Relaxed structures: Cmcm ScSi(001) on Pm-3m Cu3Au(110)

4 cells of ScSi(001) on 4 of Cu3Au(110), with [1-10] along [1-10]; the film is strained by +2.2% and −2.5% in the plane and +0.5% along its normal. The learned potential PET-MAD placed the film on the substrate, for up to three pairs of terminations. DFT then relaxed up to 6 Å on each side of the interface, with the rest of the substrate held and the rest of the film rigid, and the same atoms of each slab alone.

The interface (20 Au, 60 Cu, 28 Sc and 28 Si atoms), relaxed in r2SCAN+rVV10:
136
Lattice="0 5.2693 0 -14.9038 0 0 0 0 38.4" pbc="T T F"
Au -11.177 2.634 7.043
Au -7.451 2.634 7.043
Au -3.725 2.634 7.043
Au 0.001 2.634 7.043
Cu -11.18 0 7.118
Cu -7.454 0 7.118
Cu -3.728 0 7.118
Cu -0.002 0 7.118
Cu -13.04 1.32 8.305
Cu -9.315 1.32 8.305
Cu -5.589 1.32 8.305
Cu -1.863 1.32 8.305
Cu -13.04 3.95 8.303
Cu -9.314 3.95 8.303
Cu -5.588 3.95 8.303
Cu -1.863 3.95 8.303
Cu -11.188 2.634 9.654
Cu -7.462 2.634 9.654
Cu -3.736 2.634 9.654
Cu -0.01 2.634 9.654
Au -14.902 5.268 9.676
Au -11.176 5.268 9.676
Au -7.45 5.268 9.676
Au -3.724 5.268 9.676
Cu -13.041 1.324 10.955
Cu -9.315 1.324 10.955
Cu -5.589 1.324 10.955
Cu -1.863 1.324 10.955
Cu -13.041 3.948 10.957
Cu -9.315 3.948 10.957
Cu -5.589 3.948 10.957
Cu -1.863 3.948 10.957
Cu -11.178 0 12.27
Cu -7.452 0 12.27
Cu -3.726 0 12.27
Cu 0 0 12.27
Au -11.178 2.635 12.27
Au -7.452 2.635 12.27
Au -3.726 2.635 12.27
Au 0 2.635 12.27
Cu -13.041 1.317 13.588
Cu -9.315 1.317 13.588
Cu -5.589 1.317 13.588
Cu -1.863 1.317 13.588
Cu -13.041 3.952 13.588
Cu -9.315 3.952 13.588
Cu -5.589 3.952 13.588
Cu -1.863 3.952 13.588
Au -11.197 0.004 14.913
Au -3.727 0.004 14.884
Cu -7.457 2.61 14.878
Cu -3.734 2.625 14.912
Cu -11.178 2.651 14.878
Cu -0.01 2.66 14.911
Au -7.446 5.25 14.922
Au -0.009 5.267 14.882
Cu -13.126 1.413 16.096
Cu -5.596 3.872 16.129
Cu -9.325 1.251 16.181
Cu -1.859 1.35 16.166
Cu -9.342 3.907 16.187
Cu -1.894 3.899 16.175
Cu -5.59 1.318 16.256
Cu -13.026 4.132 16.349
Au -11.28 2.502 17.448
Cu -0.254 0.115 17.477
Au -7.563 2.633 17.491
Cu -3.871 5.139 17.454
Cu -7.301 0.07 17.637
Au -3.645 2.446 17.633
Au -14.8 2.808 17.615
Cu -11.011 5.075 17.652
Cu -13.131 0.718 18.488
Cu -5.629 3.688 18.583
Cu -9.444 1.399 18.707
Cu -2.038 4.217 18.654
Cu -5.132 0.873 19.306
Cu -1.381 1.79 19.337
Cu -12.611 3.552 19.34
Cu -8.764 4.416 19.314
Si -2.924 0.466 20.295
Si -14.053 1.924 20.299
Si -10.369 3.109 20.254
Sc -11.352 0.517 20.431
Sc -7.562 1.981 20.375
Sc -0.123 4.555 20.364
Si -6.624 4.658 20.379
Sc -3.874 3.145 20.462
Si -13.459 0.543 22.228
Sc -4.944 0.599 22.237
Si -9.742 1.85 22.216
Sc -1.225 1.869 22.199
Sc -12.404 3.206 22.205
Si -6 3.209 22.233
Sc -8.699 4.521 22.197
Si -2.266 4.468 22.235
Sc -7.673 1.95 24.048
Sc -11.388 0.617 24.058
Si -2.868 0.683 24.066
Si -14.052 2 24.062
Si -10.329 3.315 24.061
Sc -3.933 3.256 24.061
Si -6.61 4.649 24.075
Sc -0.209 4.573 24.059
Si -13.463 0.513 25.907
Sc -4.947 0.577 25.907
Si -9.736 1.831 25.907
Sc -1.221 1.894 25.907
Si -6.011 3.148 25.907
Sc -12.399 3.212 25.907
Sc -8.673 4.529 25.907
Si -2.285 4.465 25.907
Sc -11.381 0.582 27.725
Si -2.862 0.653 27.726
Sc -7.655 1.899 27.725
Si -14.04 1.97 27.726
Sc -3.929 3.217 27.725
Si -10.314 3.288 27.726
Sc -0.203 4.534 27.725
Si -6.588 4.605 27.726
Si -13.462 0.504 29.563
Sc -4.937 0.557 29.597
Si -9.736 1.822 29.563
Sc -1.211 1.874 29.597
Si -6.01 3.139 29.563
Sc -12.389 3.192 29.597
Sc -8.663 4.509 29.597
Si -2.284 4.457 29.563
Sc -11.4 0.626 31.355
Sc -7.674 1.943 31.355
Sc -3.948 3.26 31.355
Sc -0.222 4.578 31.355
Si -2.784 0.493 31.476
Si -13.962 1.81 31.476
Si -10.236 3.128 31.476
Si -6.51 4.445 31.476

The strained slab of Cmcm ScSi(001) alone (28 Sc and 28 Si atoms), relaxed in r2SCAN+rVV10:
56
Lattice="0 5.2693 0 -14.9038 0 0 0 0 25.6" pbc="T T F"
Si -2.801 0.526 7.171
Si -13.979 1.843 7.171
Si -10.253 3.16 7.171
Si -6.527 4.478 7.17
Sc -11.422 0.647 7.3
Sc -7.696 1.964 7.3
Sc -3.97 3.282 7.3
Sc -0.244 4.599 7.3
Si -13.491 0.546 9.088
Sc -4.948 0.573 9.074
Si -9.764 1.863 9.088
Sc -1.222 1.89 9.074
Sc -12.4 3.207 9.075
Si -6.038 3.181 9.088
Sc -8.674 4.525 9.074
Si -2.313 4.498 9.088
Sc -11.405 0.624 10.947
Sc -7.679 1.941 10.947
Sc -3.953 3.258 10.947
Sc -0.227 4.576 10.947
Si -2.887 0.703 10.958
Si -14.065 2.02 10.958
Si -10.339 3.338 10.958
Si -6.613 4.655 10.958
Si -13.479 0.529 12.802
Sc -4.963 0.593 12.802
Si -9.753 1.847 12.802
Sc -1.237 1.91 12.802
Sc -12.415 3.228 12.802
Si -6.027 3.164 12.802
Sc -8.689 4.545 12.802
Si -2.301 4.481 12.802
Sc -11.397 0.598 14.62
Si -2.879 0.669 14.621
Sc -7.671 1.915 14.62
Si -14.056 1.986 14.621
Sc -3.946 3.232 14.62
Si -10.331 3.304 14.621
Sc -0.22 4.55 14.62
Si -6.604 4.621 14.621
Si -13.478 0.52 16.457
Sc -4.953 0.573 16.492
Si -9.752 1.838 16.457
Sc -1.227 1.89 16.492
Sc -12.405 3.208 16.492
Si -6.026 3.155 16.457
Sc -8.679 4.525 16.492
Si -2.3 4.472 16.457
Sc -11.416 0.642 18.25
Sc -7.69 1.959 18.25
Sc -3.964 3.276 18.25
Sc -0.238 4.594 18.25
Si -2.8 0.509 18.37
Si -13.978 1.826 18.37
Si -10.252 3.144 18.37
Si -6.527 4.461 18.37

The interface (20 Au, 60 Cu, 28 Sc and 28 Si atoms), relaxed in r2SCAN+rVV10:
136
Lattice="0 5.2693 0 -14.9038 0 0 0 0 38.4" pbc="T T F"
Cu -13.041 1.419 7.04
Cu -9.315 1.419 7.04
Cu -5.59 1.419 7.04
Cu -1.864 1.419 7.04
Cu -13.041 3.848 7.041
Cu -9.315 3.848 7.041
Cu -5.589 3.848 7.041
Cu -1.863 3.848 7.041
Cu -11.178 2.635 8.127
Cu -7.453 2.635 8.127
Cu -3.727 2.635 8.127
Cu -0.001 2.635 8.127
Au -11.178 5.269 8.072
Au -7.452 5.269 8.072
Au -3.726 5.269 8.072
Au 0 5.269 8.072
Cu -13.041 1.297 9.505
Cu -9.315 1.297 9.505
Cu -5.589 1.297 9.505
Cu -1.863 1.297 9.505
Cu -13.041 3.973 9.506
Cu -9.315 3.973 9.506
Cu -5.589 3.973 9.506
Cu -1.863 3.973 9.506
Cu -11.179 0 10.762
Cu -7.453 0 10.762
Cu -3.727 0 10.762
Cu -0.001 0 10.762
Au -11.177 2.634 10.784
Au -7.451 2.634 10.784
Au -3.725 2.634 10.784
Au 0.001 2.634 10.784
Cu -13.041 1.317 12.083
Cu -9.315 1.317 12.083
Cu -5.589 1.317 12.083
Cu -1.863 1.317 12.083
Cu -13.041 3.952 12.083
Cu -9.315 3.952 12.083
Cu -5.589 3.952 12.083
Cu -1.863 3.952 12.083
Au -11.178 0 13.4
Au -7.452 0 13.4
Au -3.726 0 13.4
Au 0 0 13.4
Cu -11.178 2.635 13.4
Cu -7.452 2.635 13.4
Cu -3.726 2.635 13.4
Cu 0 2.635 13.4
Cu -13.042 1.304 14.692
Cu -9.338 1.283 14.712
Cu -5.593 1.348 14.689
Cu -1.866 1.361 14.684
Cu -9.32 3.942 14.659
Cu -5.612 3.943 14.685
Cu -13.045 3.95 14.711
Cu -1.847 3.964 14.736
Cu -3.813 0.055 15.938
Au -11.193 2.636 15.979
Au -7.504 2.596 15.994
Cu -14.901 5.205 16.002
Cu -11.173 0.028 16.098
Cu -7.509 0.013 16.069
Au -14.879 2.581 16.08
Au -3.721 2.732 16.084
Cu -2.011 1.171 17.176
Cu -9.374 4.015 17.158
Cu -5.802 4.016 17.223
Cu -13.046 1.236 17.262
Cu -5.51 1.403 17.285
Cu -12.976 4.035 17.36
Cu -9.267 1.285 17.454
Cu -1.729 3.752 17.472
Cu -11.332 2.316 18.495
Cu -7.703 3.067 18.535
Au -3.81 4.788 18.459
Au -0.131 0.245 18.556
Au -10.802 4.993 19.029
Au -6.958 0.623 19.151
Cu -3.126 2.189 19.21
Cu -14.231 3.044 19.181
Si -4.67 0.758 20.347
Si -0.983 1.902 20.302
Sc -5.691 3.311 20.271
Si -8.515 4.454 20.287
Sc -13.116 0.687 20.387
Sc -9.437 1.886 20.373
Si -12.176 3.335 20.365
Sc -1.948 4.514 20.427
Sc -6.793 0.611 22.184
Si -0.371 0.592 22.22
Si -11.533 1.943 22.218
Sc -3.033 1.96 22.203
Si -7.805 3.2 22.199
Sc -14.224 3.261 22.196
Sc -10.489 4.601 22.207
Si -4.113 4.563 22.184
Sc -13.202 0.68 24.041
Si -4.691 0.733 24.043
Sc -9.462 1.979 24.041
Sc -5.749 3.304 24.036
Sc -2.028 4.621 24.041
Si -8.41 4.676 24.041
Si -0.961 2.053 24.054
Si -12.14 3.381 24.058
Sc -6.757 0.624 25.886
Si -0.368 0.56 25.886
Si -11.546 1.877 25.886
Sc -3.031 1.941 25.886
Si -7.82 3.195 25.886
Sc -14.209 3.258 25.886
Si -4.094 4.512 25.886
Sc -10.483 4.576 25.886
Sc -13.191 0.628 27.704
Si -4.672 0.7 27.705
Sc -9.465 1.946 27.704
Si -0.946 2.017 27.705
Si -12.124 3.334 27.705
Sc -5.739 3.263 27.704
Sc -2.013 4.58 27.704
Si -8.398 4.652 27.705
Si -0.368 0.551 29.541
Si -11.546 1.868 29.541
Si -7.82 3.186 29.541
Si -4.094 4.503 29.541
Sc -6.747 0.604 29.576
Sc -3.021 1.921 29.576
Sc -14.199 3.238 29.576
Sc -10.473 4.556 29.576
Sc -13.209 0.672 31.334
Sc -9.483 1.99 31.334
Sc -5.757 3.307 31.334
Sc -2.031 4.624 31.334
Si -4.594 0.54 31.454
Si -0.868 1.857 31.454
Si -12.046 3.174 31.454
Si -8.32 4.492 31.454
